Relaxed structures from a DFT study of these cases:
- MoCl5 adsorbed on a full inhibitor layer of butylphosphonic acid (bound by BuPO3H2 + OH* → PC4H10O3* + H2O; 1.4 per nm²) on amorphous WO3 with 4.1 OH per nm² (a model of tungsten's native oxide)
- the reaction MoCl5 → MoCl4* + Cl* at a full inhibitor layer of butylphosphonic acid (bound by BuPO3H2 + OH* → PC4H10O3* + H2O; 1.4 per nm²) on amorphous WO3 with 4.1 OH per nm² (a model of tungsten's native oxide)
- the reaction O-H* + MoCl5 → O-MoCl4* + HCl at a full inhibitor layer of butylphosphonic acid (bound by BuPO3H2 + OH* → PC4H10O3* + H2O; 1.4 per nm²) on amorphous WO3 with 4.1 OH per nm² (a model of tungsten's native oxide)
- the reaction [C4H9O3P]H* + MoCl5 → [C4H9O3P]MoCl4* + HCl at a full inhibitor layer of butylphosphonic acid (bound by BuPO3H2 + OH* → PC4H10O3* + H2O; 1.4 per nm²) on amorphous WO3 with 4.1 OH per nm² (a model of tungsten's native oxide)
- MoCl5 adsorbed on a full inhibitor layer of butylphosphonic acid (bound by BuPO3H2 + OH* → PC4H10O3* + H2O; 1.4 per nm²), less one molecule per cell, on amorphous WO3 with 4.1 OH per nm² (a model of tungsten's native oxide)
- the reaction MoCl5 → MoCl4* + Cl* at a full inhibitor layer of butylphosphonic acid (bound by BuPO3H2 + OH* → PC4H10O3* + H2O; 1.4 per nm²), less one molecule per cell, on amorphous WO3 with 4.1 OH per nm² (a model of tungsten's native oxide)
- the reaction [C4H9O3P]H* + MoCl5 → [C4H9O3P]MoCl4* + HCl at a full inhibitor layer of butylphosphonic acid (bound by BuPO3H2 + OH* → PC4H10O3* + H2O; 1.4 per nm²), less one molecule per cell, on amorphous WO3 with 4.1 OH per nm² (a model of tungsten's native oxide)
- the reaction O-H* + MoCl5 → O-MoCl4* + HCl at a full inhibitor layer of butylphosphonic acid (bound by BuPO3H2 + OH* → PC4H10O3* + H2O; 1.4 per nm²), less one molecule per cell, on amorphous WO3 with 4.1 OH per nm² (a model of tungsten's native oxide)

They can include metastable forms and reference structures, such as a clean host or a free molecule. Learned potentials proposed many of the starting structures, and made any amorphous part.

A slab (C8Cl5H24MoO79P2W24, net moment 1 μB), relaxed in r2SCAN+rVV10 with the first 41 atoms held:
143
Lattice="13 0 0 -6.5 11.2583 0 0 0 30" pbc="T T F"
O 9.265 6.312 6
O 4.03 7.802 6.834
O 5.083 1.396 6.901
O 6.802 7.093 6.995
W 8.525 6.497 7.505
O 9.619 2.319 7.848
W 5.19 7.299 7.954
O -4.59 11.031 8.09
O 8.461 4.839 8.161
O -3.351 7.589 8.39
W 5.209 1.922 8.495
O -0.436 8.037 8.541
O 4.078 3.421 8.591
O 6.772 2.964 8.651
O 0 2.267 8.779
O 4.562 5.848 8.786
O 1.914 5.646 9.039
W 8.707 3.062 9.056
O 5.324 8.605 9.173
O 6.236 0.538 9.312
O -2.498 9.727 9.434
O 3.776 1.086 9.534
O 7.17 6.813 9.628
W -1.751 8.041 9.59
W 3.143 4.679 9.686
W -3.952 10.958 9.659
O -5.116 9.355 10.006
O -2.032 6.262 10.066
O 8.383 1.628 10.191
O 9.856 3.882 10.182
O 2.038 3.284 10.321
W 0.402 2.379 10.408
O 1.269 0.734 10.642
W 6.707 8.163 10.662
O -0.513 4.042 10.75
W 7.045 0.512 11.014
O 11.819 1.503 11.228
O 2.555 7.682 11.188
O 1.342 10.29 11.179
O 3.686 5.254 11.291
O -0.996 8.367 11.286
W -1.94 4.951 11.439
O 5.732 9.833 11.363
O 5.286 7.309 11.644
O 5.384 0.203 11.745
O -3.486 10.412 11.762
O 9.261 5.695 12.019
O 7.79 7.869 12.168
W 5.147 11.247 12.24
O -1.003 6.084 12.436
W 3.57 7.054 12.387
O 7.241 1.721 12.504
O 3.221 1.717 12.596
O 3.494 11.006 12.696
O 10.592 3.721 12.837
W 3.869 0.183 12.934
O 0.606 2.849 12.927
W -0.74 8.182 13.192
O 2.359 5.99 13.394
W 8.733 6.78 13.355
O -2.702 7.662 13.41
O 0.974 8.684 13.414
O 3.551 8.459 13.602
O 12.589 0.044 13.732
O -1.409 9.715 13.66
O 4.625 5.85 14.049
O 7.247 5.882 14.013
O 5.296 0.945 14.186
W 6.817 1.877 14.313
O 7.969 0.033 14.373
O 6.131 3.469 14.358
O 8.642 2.82 14.542
W 2.39 9.775 14.512
O -3.729 10.944 14.49
W 0.742 3.254 14.605
O 9.679 5.44 14.616
O 2.621 3.491 14.749
W 10.188 3.703 14.689
O -0.592 7.171 14.835
O 8.229 8.18 14.807
O -0.92 4.038 14.89
O 10.915 1.802 14.956
W 3.122 5.308 15.06
H -1.414 6.729 15.097
H 0.481 5.88 15.212
O 1.107 5.126 15.364
O 4.002 10.459 15.371
W 6.134 5.492 15.521
O 0.448 1.769 15.554
W -4.597 9.774 15.578
W 11.813 0.448 15.748
O 1.752 9.133 15.94
O 2.886 6.773 16.124
O 6.785 10.416 16.106
O 6.866 1.554 16.249
O 4.494 4.67 16.155
O 6.035 7.046 16.217
O 7.213 4.638 16.619
O 10.13 3.799 16.678
H 2.142 6.965 16.744
O -3.621 9.539 16.95
H 4.153 0.761 17.424
O 11.567 0.812 17.412
H 8.858 6.442 17.456
H 7.118 3.681 17.61
P 7.125 1.495 17.752
O 8.541 0.885 18.004
Cl 0.537 7.057 18.018
Cl 1.953 3.919 18.053
P 10.571 4.019 18.135
H -0.384 10.677 18.137
O -1.006 4.556 18.189
H 1.78 0.35 18.303
O 7.043 2.912 18.344
H -2.675 6.916 18.321
H 9.192 1.525 18.366
H 11.093 1.93 18.447
C -3.672 6.483 18.444
C 4.504 0.866 18.457
C 5.966 0.423 18.55
H 6.55 6.825 18.61
H 4.415 1.927 18.713
O 10.483 2.615 18.856
H 8.477 4.552 19.02
C 9.441 5.061 19.006
H -4.497 8.383 18.965
H -2.744 10.234 19.146
C 2.164 0.422 19.324
C 3.632 0.034 19.392
Mo 0.511 5.159 19.437
C 8.503 7.372 19.377
H 6.291 0.381 19.597
C 7.067 6.9 19.569
H 2.011 1.45 19.654
H 9.809 5.083 20.037
H -4.948 11.031 19.953
H 7.014 5.926 20.061
H 6.51 7.602 20.192
H -3.986 7.432 20.344
H 3.997 0.161 20.418
Cl 2.276 5.884 20.622
Cl 0.057 3.272 20.664
Cl -0.991 6.337 20.76

A slab (C8Cl5H24MoO79P2W24, net moment 1 μB), relaxed in r2SCAN+rVV10 with the first 41 atoms held:
143
Lattice="13 0 0 -6.5 11.2583 0 0 0 30" pbc="T T F"
O 9.265 6.312 6
O 4.03 7.802 6.834
O 5.083 1.396 6.901
O 6.802 7.093 6.995
W 8.525 6.497 7.505
O 9.619 2.319 7.848
W 5.19 7.299 7.954
O -4.59 11.031 8.09
O 8.461 4.839 8.161
O -3.351 7.589 8.39
W 5.209 1.922 8.495
O -0.436 8.037 8.541
O 4.078 3.421 8.591
O 6.772 2.964 8.651
O 0 2.267 8.779
O 4.562 5.848 8.786
O 1.914 5.646 9.039
W 8.707 3.062 9.056
O 5.324 8.605 9.173
O 6.236 0.538 9.312
O -2.498 9.727 9.434
O 3.776 1.086 9.534
O 7.17 6.813 9.628
W -1.751 8.041 9.59
W 3.143 4.679 9.686
W -3.952 10.958 9.659
O -5.116 9.355 10.006
O -2.032 6.262 10.066
O 8.383 1.628 10.191
O 9.856 3.882 10.182
O 2.038 3.284 10.321
W 0.402 2.379 10.408
O 1.269 0.734 10.642
W 6.707 8.163 10.662
O -0.513 4.042 10.75
W 7.045 0.512 11.014
O 11.819 1.503 11.228
O 2.555 7.682 11.188
O 1.342 10.29 11.179
O 3.686 5.254 11.291
O -0.996 8.367 11.286
O 5.676 9.828 11.317
W -1.928 4.965 11.421
O 5.261 7.301 11.637
O 5.401 0.183 11.768
O -3.484 10.385 11.77
O 9.241 5.729 11.967
O 7.738 7.874 12.19
W 5.099 11.234 12.211
O -1.01 6.093 12.45
W 3.572 7.044 12.38
O 7.266 1.691 12.529
O 3.281 1.672 12.59
O 10.555 3.708 12.741
O 3.439 11.003 12.706
O 0.649 2.666 12.768
W 3.885 0.127 12.947
W -0.713 8.18 13.216
W 8.775 6.785 13.34
O -2.719 7.719 13.321
O 1.014 8.784 13.276
O 2.312 6.054 13.507
O 3.592 8.472 13.562
O -1.384 9.723 13.692
O 6.065 11.219 13.678
O 7.232 5.899 14.011
O 4.612 5.836 14.061
O 5.318 0.959 14.255
W 6.831 1.889 14.328
O 6.148 3.49 14.345
O 2.637 3.499 14.402
W 2.358 9.771 14.413
O 7.913 0.026 14.471
O 8.677 2.846 14.532
W 0.778 3.122 14.454
O 9.691 5.439 14.511
O -3.743 10.915 14.496
W 10.236 3.69 14.606
O -0.796 4.042 14.613
O 10.969 1.811 14.789
O -0.559 7.331 14.823
O 8.273 8.163 14.857
W 3.023 5.25 15.081
O 0.504 1.673 15.444
W 6.051 5.527 15.403
O 3.931 10.483 15.362
H -0.845 6.678 15.522
W -4.658 9.782 15.592
W 11.763 0.447 15.702
O 1.249 4.63 15.827
O 1.782 8.926 15.78
O 4.42 4.648 16.12
O 6.687 10.386 16.075
O 2.746 6.667 16.193
O 6.022 7.018 16.208
H 2.167 7.475 16.181
O 7.019 1.83 16.316
H 0.509 5.147 16.277
H -1.333 10.938 16.412
O 10.364 3.891 16.527
O 7.132 4.603 16.603
H 3.242 1.006 16.67
H 7.222 3.634 16.674
H 4.443 2.253 16.823
O -0.847 5.72 16.861
O -3.749 9.642 17.018
C 5.137 0.252 17.346
O 11.491 0.968 17.306
C 4.06 1.35 17.31
H 8.839 6.434 17.273
O 1.322 11.002 17.415
P 6.782 0.891 17.546
P -1.745 4.722 17.534
H -2.843 7.459 17.836
H 1.589 2.402 17.928
H -1.552 10.791 18.146
H -1.192 2.714 18.173
H 2.776 3.686 18.183
C -3.576 6.715 18.155
O -0.873 3.633 18.26
H 1.739 10.75 18.286
C 2.394 2.744 18.584
C 3.499 1.703 18.681
C -2.848 5.483 18.694
O 6.982 1.684 18.818
H 6.78 6.055 18.821
H 8.06 8.234 18.792
H 9.449 4.709 19.008
H 3.114 0.791 19.15
C 8.496 7.323 19.209
H 4.3 2.069 19.328
H 1.956 2.955 19.56
H -2.243 5.738 19.571
C 7.383 6.391 19.668
H -3.902 7.639 20.069
H 7.769 5.502 20.174
Cl 2.322 10.683 20.165
Cl 9.366 2.571 20.383
H 6.721 6.895 20.372
Mo 7.483 1.32 20.837
Cl -0.838 11.179 20.864
Cl 6.261 3.202 21.303
Cl 7.967 0.936 23

A slab (C8Cl5H24MoO79P2W24, net moment 1 μB), relaxed in r2SCAN+rVV10 with the first 41 atoms held:
143
Lattice="13 0 0 -6.5 11.2583 0 0 0 30" pbc="T T F"
O 9.265 6.312 6
O 4.03 7.802 6.834
O 5.083 1.396 6.901
O 6.802 7.093 6.995
W 8.525 6.497 7.505
O 9.619 2.319 7.848
W 5.19 7.299 7.954
O -4.59 11.031 8.09
O 8.461 4.839 8.161
O -3.351 7.589 8.39
W 5.209 1.922 8.495
O -0.436 8.037 8.541
O 4.078 3.421 8.591
O 6.772 2.964 8.651
O 0 2.267 8.779
O 4.562 5.848 8.786
O 1.914 5.646 9.039
W 8.707 3.062 9.056
O 5.324 8.605 9.173
O 6.236 0.538 9.312
O -2.498 9.727 9.434
O 3.776 1.086 9.534
O 7.17 6.813 9.628
W -1.751 8.041 9.59
W 3.143 4.679 9.686
W -3.952 10.958 9.659
O -5.116 9.355 10.006
O -2.032 6.262 10.066
O 8.383 1.628 10.191
O 9.856 3.882 10.182
O 2.038 3.284 10.321
W 0.402 2.379 10.408
O 1.269 0.734 10.642
W 6.707 8.163 10.662
O -0.513 4.042 10.75
W 7.045 0.512 11.014
O 11.819 1.503 11.228
O 2.555 7.682 11.188
O 1.342 10.29 11.179
O 3.686 5.254 11.291
O -0.996 8.367 11.286
O 5.726 9.828 11.346
W -1.939 4.954 11.435
O 5.285 7.307 11.644
O 5.386 0.195 11.746
O -3.487 10.414 11.758
O 9.26 5.696 12.03
O 7.788 7.869 12.176
W 5.146 11.24 12.234
O -1.005 6.088 12.436
W 3.569 7.051 12.386
O 7.229 1.725 12.5
O 3.236 1.723 12.579
O 3.494 10.996 12.693
O 10.604 3.719 12.826
W 3.869 0.186 12.928
O 0.595 2.858 12.943
W -0.747 8.177 13.194
O 2.356 5.984 13.401
W 8.73 6.78 13.365
O -2.705 7.658 13.419
O 0.966 8.668 13.411
O 3.543 8.447 13.605
O 12.601 0.017 13.713
O -1.415 9.713 13.66
O 7.242 5.893 14.027
O 4.626 5.845 14.051
O 5.288 0.944 14.201
W 6.814 1.872 14.312
O 7.951 0.015 14.359
O 6.134 3.466 14.374
O 8.641 2.816 14.502
W 2.38 9.764 14.518
O -3.76 10.966 14.465
W 0.731 3.254 14.622
O 9.682 5.424 14.626
O 2.618 3.49 14.747
W 10.188 3.68 14.669
O -0.602 7.16 14.84
O 8.251 8.187 14.839
O 10.918 1.796 14.897
O -0.925 4.044 14.911
W 3.123 5.301 15.055
H -1.423 6.693 15.06
H 0.487 5.88 15.228
O 1.11 5.125 15.396
O 3.98 10.45 15.357
W 6.132 5.498 15.536
O 0.434 1.763 15.559
W -4.614 9.806 15.573
W 11.79 0.447 15.748
O 1.73 9.112 15.938
O 2.898 6.766 16.132
O 6.762 10.421 16.113
O 6.95 1.57 16.24
O 4.497 4.662 16.157
O 6.009 7.051 16.225
O 7.234 4.663 16.625
O 10.1 3.699 16.68
H 2.22 6.909 16.825
O -3.623 9.647 16.944
H 4.314 0.819 17.147
H -3.526 6.873 17.347
O 11.47 0.809 17.379
H 7.284 3.672 17.581
P 7.243 1.484 17.739
Cl 1.982 3.668 17.932
O 8.579 0.72 17.988
P 10.528 4.015 18.111
C 4.561 1.122 18.169
H 9.35 1.283 18.209
H 4.581 2.218 18.175
O -0.981 4.369 18.185
H -0.448 10.775 18.23
O 7.327 2.906 18.317
H -2.072 6.874 18.349
H 7.312 7.904 18.264
C -3.154 6.717 18.366
C 5.95 0.567 18.52
Cl 0.814 6.729 18.471
H 8.49 5.03 18.613
H 2.506 0.871 18.717
C 9.527 5.291 18.818
O 10.281 2.716 18.976
C 3.486 0.641 19.143
H -3.434 8.717 19.066
H -2.962 10.81 19.226
C -3.798 7.723 19.32
C 7.681 7.71 19.274
H 11.113 2.396 19.405
Mo 0.537 4.631 19.488
H 6.15 0.629 19.594
H 7.273 6.746 19.584
H 9.677 5.196 19.897
H 7.262 8.469 19.935
Cl 0.036 2.433 20.222
H -3.447 7.509 20.336
H 3.527 2.372 20.439
C 3.595 1.284 20.518
H 4.537 1.044 21.017
Cl 2.192 4.888 20.987
Cl -0.966 5.541 21
H 2.788 0.95 21.172

A slab (C8H24O79P2W24), relaxed in r2SCAN+rVV10 with the first 41 atoms held:
137
Lattice="13 0 0 -6.5 11.2583 0 0 0 27.5" pbc="T T F"
O 9.265 6.312 6
O 4.03 7.802 6.834
O 5.083 1.396 6.901
O 6.802 7.093 6.995
W 8.525 6.497 7.505
O 9.619 2.319 7.848
W 5.19 7.299 7.954
O -4.59 11.031 8.09
O 8.461 4.839 8.161
O -3.351 7.589 8.39
W 5.209 1.922 8.495
O -0.436 8.037 8.541
O 4.078 3.421 8.591
O 6.772 2.964 8.651
O 0 2.267 8.779
O 4.562 5.848 8.786
O 1.914 5.646 9.039
W 8.707 3.062 9.056
O 5.324 8.605 9.173
O 6.236 0.538 9.312
O -2.498 9.727 9.434
O 3.776 1.086 9.534
O 7.17 6.813 9.628
W -1.751 8.041 9.59
W 3.143 4.679 9.686
W -3.952 10.958 9.659
O -5.116 9.355 10.006
O -2.032 6.262 10.066
O 8.383 1.628 10.191
O 9.856 3.882 10.182
O 2.038 3.284 10.321
W 0.402 2.379 10.407
O 1.269 0.734 10.642
W 6.707 8.163 10.662
O -0.513 4.042 10.75
W 7.045 0.512 11.014
O 11.819 1.503 11.228
O 2.555 7.682 11.188
O 1.342 10.29 11.179
O 3.686 5.254 11.291
O -0.996 8.367 11.286
O 5.693 9.837 11.305
W -1.931 4.963 11.415
O 5.264 7.31 11.639
O 5.395 0.174 11.755
O -3.487 10.38 11.77
O 9.239 5.729 11.98
O 7.75 7.886 12.189
W 5.122 11.232 12.212
O -1.017 6.092 12.45
W 3.569 7.035 12.382
O 7.24 1.718 12.51
O 3.265 1.677 12.558
O 10.553 3.702 12.732
O 3.467 10.973 12.69
O 0.642 2.662 12.762
W 3.881 0.142 12.936
W -0.733 8.163 13.218
W 8.755 6.788 13.341
O -2.72 7.705 13.346
O 1.015 8.748 13.295
O 2.29 6.051 13.486
O 3.59 8.456 13.576
O -1.383 9.713 13.677
O 6.091 11.195 13.686
O 4.594 5.824 14.037
O 7.224 5.92 14.009
O 5.294 0.957 14.224
W 6.81 1.889 14.325
O 7.94 0.023 14.358
W 0.774 3.134 14.444
O 2.632 3.516 14.377
O 6.137 3.489 14.365
W 2.334 9.754 14.381
O 8.678 2.839 14.524
O 9.685 5.426 14.525
O -3.742 10.94 14.499
W 10.228 3.69 14.59
O -0.791 4.062 14.602
O 10.985 1.796 14.734
O -0.561 7.321 14.835
O 8.269 8.191 14.859
W 3.024 5.262 15.063
O 3.955 10.485 15.33
O 0.495 1.689 15.439
W 6.051 5.546 15.431
H -0.861 6.658 15.507
W -4.641 9.805 15.601
W 11.764 0.438 15.663
O 1.265 4.617 15.849
O 1.764 9.042 15.831
O 4.41 4.677 16.131
O 2.724 6.711 16.135
O 6.707 10.422 16.105
O 7.03 1.613 16.221
O 5.929 7.082 16.152
H 2.14 7.509 16.153
H 0.529 5.133 16.297
O 10.392 3.83 16.523
O 7.149 4.716 16.59
O -0.847 5.676 16.908
O -3.713 9.648 17.017
H 4.587 1.333 17.102
O 11.403 0.979 17.273
H 7.473 3.961 17.286
H 2.122 1.362 17.414
H 8.924 6.383 17.363
P -1.711 4.628 17.543
H 9.559 0.895 17.743
P 7.471 1.602 17.711
O 8.647 0.577 17.893
H -1.078 2.598 17.999
H -2.739 7.334 17.994
C 4.771 1.542 18.161
O 7.834 2.989 18.157
O -0.825 3.517 18.227
H 4.852 2.631 18.25
C -3.5 6.601 18.27
H -0.422 11.067 18.357
C 2.273 1.624 18.465
H 2.26 2.715 18.529
C 6.091 0.88 18.576
H 6.713 6.289 18.697
C -2.804 5.325 18.76
H -2.953 11.213 18.933
C 3.584 1.047 18.979
H 1.416 1.246 19.026
H 9.482 4.543 19.032
H -4.725 8.196 18.992
C 8.572 7.198 19.327
H 6.28 0.998 19.647
H -2.187 5.538 19.639
C 7.325 6.366 19.598
H 7.568 5.351 19.921
H 3.727 1.316 20.031
H -3.862 7.343 20.255
H 6.714 6.822 20.378

A slab (C8H24O79P2W24), relaxed in r2SCAN+rVV10 with the first 41 atoms held:
137
Lattice="13 0 0 -6.5 11.2583 0 0 0 27.5" pbc="T T F"
O 9.265 6.312 6
O 4.03 7.802 6.834
O 5.083 1.396 6.901
O 6.802 7.093 6.995
W 8.525 6.497 7.505
O 9.619 2.319 7.848
W 5.19 7.299 7.954
O -4.59 11.031 8.09
O 8.461 4.839 8.161
O -3.351 7.589 8.39
W 5.209 1.922 8.495
O -0.436 8.037 8.541
O 4.078 3.421 8.591
O 6.772 2.964 8.651
O 0 2.267 8.779
O 4.562 5.848 8.786
O 1.914 5.646 9.039
W 8.707 3.062 9.056
O 5.324 8.605 9.173
O 6.236 0.538 9.312
O -2.498 9.727 9.434
O 3.776 1.086 9.534
O 7.17 6.813 9.628
W -1.751 8.041 9.59
W 3.143 4.679 9.686
W -3.952 10.958 9.659
O -5.116 9.355 10.006
O -2.032 6.262 10.066
O 8.383 1.628 10.191
O 9.856 3.882 10.182
O 2.038 3.284 10.321
W 0.402 2.379 10.407
O 1.269 0.734 10.642
W 6.707 8.163 10.662
O -0.513 4.042 10.75
W 7.045 0.512 11.014
O 11.819 1.503 11.228
O 2.555 7.682 11.188
O 1.342 10.29 11.179
O 3.686 5.254 11.291
O -0.996 8.367 11.286
O 5.698 9.839 11.305
W -1.93 4.964 11.413
O 5.263 7.313 11.641
O 5.394 0.171 11.755
O -3.489 10.38 11.77
O 9.24 5.724 11.98
O 7.754 7.877 12.184
W 5.131 11.232 12.218
O -1.016 6.088 12.449
W 3.568 7.036 12.382
O 7.228 1.725 12.507
O 3.263 1.678 12.557
O 10.549 3.693 12.721
O 3.476 10.97 12.693
O 0.65 2.659 12.765
W 3.879 0.143 12.935
W -0.731 8.168 13.219
W 8.756 6.781 13.343
O 1.013 8.755 13.296
O -2.718 7.695 13.357
O 2.288 6.048 13.483
O 3.584 8.454 13.58
O -1.39 9.714 13.679
O 6.103 11.186 13.69
O 4.591 5.82 14.038
O 7.225 5.915 14.015
O 5.288 0.961 14.222
O 7.941 0.029 14.348
W 6.806 1.889 14.326
W 0.773 3.137 14.446
O 2.632 3.519 14.395
O 6.141 3.492 14.39
W 2.336 9.761 14.386
O 8.677 2.822 14.518
O 9.682 5.411 14.527
O -3.745 10.94 14.498
W 10.228 3.673 14.574
O -0.792 4.064 14.59
O 10.995 1.786 14.712
O -0.552 7.322 14.833
O 8.249 8.197 14.838
W 3.021 5.269 15.064
O 3.956 10.487 15.336
O 0.496 1.695 15.446
W 6.05 5.563 15.441
H -0.879 6.672 15.508
W -4.645 9.801 15.596
W 11.768 0.442 15.669
O 1.751 9.059 15.834
O 1.253 4.626 15.853
O 4.407 4.698 16.142
O 2.716 6.726 16.126
O 5.918 7.112 16.127
H 2.111 7.506 16.146
O 6.713 10.429 16.12
O 7.021 1.597 16.221
H 0.517 5.146 16.286
O 10.405 3.783 16.507
O 7.146 4.759 16.623
O -0.906 5.705 16.886
O -3.701 9.612 16.998
H 4.574 1.223 17.119
O 11.398 1.001 17.266
H 7.448 3.974 17.294
H 2.108 1.182 17.468
P -1.817 4.7 17.52
H 9.566 0.922 17.728
P 7.464 1.595 17.71
H 9.248 5.948 17.814
O 8.66 0.594 17.892
C 4.76 1.444 18.175
H -1.169 2.738 18.153
O 7.796 2.988 18.158
H 4.797 2.536 18.26
O -0.993 3.668 18.389
H -0.369 11.021 18.368
C 2.26 1.424 18.523
C -3.065 5.473 18.522
C 6.107 0.836 18.581
H 2.195 2.511 18.616
C 3.605 0.901 19.009
H 9.373 4.671 19.01
H -2.075 7.327 18.981
H -2.888 11.067 18.959
H 1.432 0.988 19.085
H 7.693 7.027 19.097
H -4.395 8.535 19.152
C -2.519 6.489 19.528
H 6.298 0.965 19.651
C 8.24 7.703 19.758
H 3.755 1.172 20.06
H -1.718 6.032 20.116
C -3.609 7.001 20.469
H 7.521 8.1 20.478
H 9.006 6.162 21.059
H -3.148 7.692 21.182

A slab (C8H24O79P2W24), relaxed in r2SCAN+rVV10 with the first 41 atoms held:
137
Lattice="13 0 0 -6.5 11.2583 0 0 0 27.5" pbc="T T F"
O 9.265 6.312 6
O 4.03 7.802 6.834
O 5.083 1.396 6.901
O 6.802 7.093 6.995
W 8.525 6.497 7.505
O 9.619 2.319 7.848
W 5.19 7.299 7.954
O -4.59 11.031 8.09
O 8.461 4.839 8.161
O -3.351 7.589 8.39
W 5.209 1.922 8.495
O -0.436 8.037 8.541
O 4.078 3.421 8.591
O 6.772 2.964 8.651
O 0 2.267 8.779
O 4.562 5.848 8.786
O 1.914 5.646 9.039
W 8.707 3.062 9.056
O 5.324 8.605 9.173
O 6.236 0.538 9.312
O -2.498 9.727 9.434
O 3.776 1.086 9.534
O 7.17 6.813 9.628
W -1.751 8.041 9.59
W 3.143 4.679 9.686
W -3.952 10.958 9.659
O -5.116 9.355 10.006
O -2.032 6.262 10.066
O 8.383 1.628 10.191
O 9.856 3.882 10.182
O 2.038 3.284 10.321
W 0.402 2.379 10.407
O 1.269 0.734 10.642
W 6.707 8.163 10.662
O -0.513 4.042 10.75
W 7.045 0.512 11.014
O 11.819 1.503 11.228
O 2.555 7.682 11.188
O 1.342 10.29 11.179
O 3.686 5.254 11.291
O -0.996 8.367 11.286
O 5.699 9.84 11.305
W -1.93 4.962 11.418
O 5.26 7.32 11.644
O 5.401 0.172 11.763
O -3.485 10.383 11.774
O 9.238 5.715 11.98
O 7.752 7.871 12.185
W 5.13 11.233 12.215
W 3.565 7.04 12.387
O 7.216 1.764 12.485
O -1.014 6.086 12.45
O 3.265 1.674 12.576
O 10.553 3.693 12.734
O 3.474 10.973 12.693
O 0.652 2.677 12.759
W 3.882 0.137 12.944
W -0.725 8.17 13.218
W 8.758 6.776 13.343
O -2.715 7.691 13.347
O 1.01 8.768 13.308
O 2.269 6.054 13.471
O 3.565 8.462 13.587
O -1.394 9.712 13.685
O 6.102 11.198 13.685
O 4.574 5.84 14.035
O 7.237 5.915 14.038
O 5.306 0.967 14.215
O 7.951 0.055 14.328
W 6.82 1.91 14.299
W 0.781 3.142 14.443
O 2.64 3.531 14.4
O 6.126 3.493 14.42
W 2.346 9.785 14.399
O 8.668 2.826 14.531
O 9.69 5.411 14.525
O -3.723 10.936 14.518
W 10.229 3.674 14.592
O -0.796 4.051 14.607
O 10.99 1.792 14.744
O -0.551 7.32 14.831
O -4.722 8.183 14.846
W 3.008 5.294 15.06
O 0.519 1.689 15.426
O 3.946 10.491 15.355
W 6.047 5.609 15.468
H -0.885 6.664 15.497
W -4.628 9.786 15.604
W 11.785 0.442 15.673
O 1.249 4.634 15.85
O 1.725 9.11 15.852
O 2.68 6.755 16.111
O 5.915 7.172 16.126
H 2.074 7.533 16.133
O 6.724 10.404 16.092
O 7.017 1.55 16.24
O 4.384 4.74 16.153
H 0.509 5.153 16.28
O 10.385 3.812 16.524
H 4.222 2.25 16.628
O 7.049 4.769 16.679
H 4.369 0.51 16.895
O -0.899 5.711 16.886
O -3.704 9.609 17.023
O 11.526 0.99 17.279
C 4.532 1.49 17.356
H 6.858 3.878 17.527
P -1.733 4.644 17.525
P 6.286 1.709 17.584
H 1.933 2.409 17.8
H 1.992 0.655 17.894
H -1.068 2.636 18.015
H 0.56 11.018 18.095
O -0.81 3.563 18.209
H 9.443 5.943 18.165
O 6.602 3.027 18.259
C 2.238 1.572 18.438
O 6.832 0.583 18.546
C 3.745 1.628 18.664
C -2.857 5.313 18.728
H 8.984 3.499 18.858
H 4.007 2.573 19.149
H 4.04 0.826 19.348
H -2.268 5.979 19.366
C 9.393 4.251 19.536
H 0.392 1.491 19.58
C 1.464 1.604 19.748
H 7.546 5.338 19.683
H 10.099 3.737 20.196
H 1.62 2.547 20.276
H 1.782 0.792 20.405
C 8.252 4.845 20.36
H 7.702 4.022 20.824
H -3.799 6.702 21.001
C 8.718 5.823 21.431
H 7.877 6.178 22.029
H 9.431 5.348 22.11
